Relaxed crystal structures

CoO (F-43m), relaxed in r2SCAN+rVV10:
{"group": "F-43m", "cell": {"a": 4.486}, "sites": [["Co", "4a", 0, 0, 0], ["O", "4c", 0.25, 0.25, 0.25]]}

MnO (I-4m2), relaxed in r2SCAN+rVV10:
{"group": "I-4m2", "cell": {"a": 3.242, "c": 4.806}, "sites": [["Mn", "2a", 0, 0, 0], ["O", "2c", 0, 0.5, 0.25]]}

CdO (F-43m), relaxed in r2SCAN+rVV10:
{"group": "F-43m", "cell": {"a": 5.052}, "sites": [["Cd", "4a", 0, 0, 0], ["O", "4c", 0.25, 0.25, 0.25]]}

CuH (F-43m), no spin, relaxed in r2SCAN+rVV10:
{"group": "F-43m", "cell": {"a": 3.96}, "sites": [["Cu", "4a", 0, 0, 0], ["H", "4c", 0.25, 0.25, 0.25]]}

LiI (F-43m), relaxed in r2SCAN+rVV10:
{"group": "F-43m", "cell": {"a": 6.355}, "sites": [["Li", "4a", 0, 0, 0], ["I", "4c", 0.25, 0.25, 0.25]]}

CdS (F-43m), no spin, relaxed in r2SCAN+rVV10:
{"group": "F-43m", "cell": {"a": 5.851}, "sites": [["Cd", "4a", 0, 0, 0], ["S", "4c", 0.25, 0.25, 0.25]]}

FeO (I-4m2), relaxed in r2SCAN+rVV10:
{"group": "I-4m2", "cell": {"a": 3.023, "c": 5.045}, "sites": [["Fe", "2a", 0, 0, 0], ["O", "2c", 0, 0.5, 0.25]]}

FeO (I-4m2), relaxed in r2SCAN+rVV10:
{"group": "I-4m2", "cell": {"a": 3.464, "c": 3.823}, "sites": [["Fe", "2a", 0, 0, 0], ["O", "2c", 0, 0.5, 0.25]]}
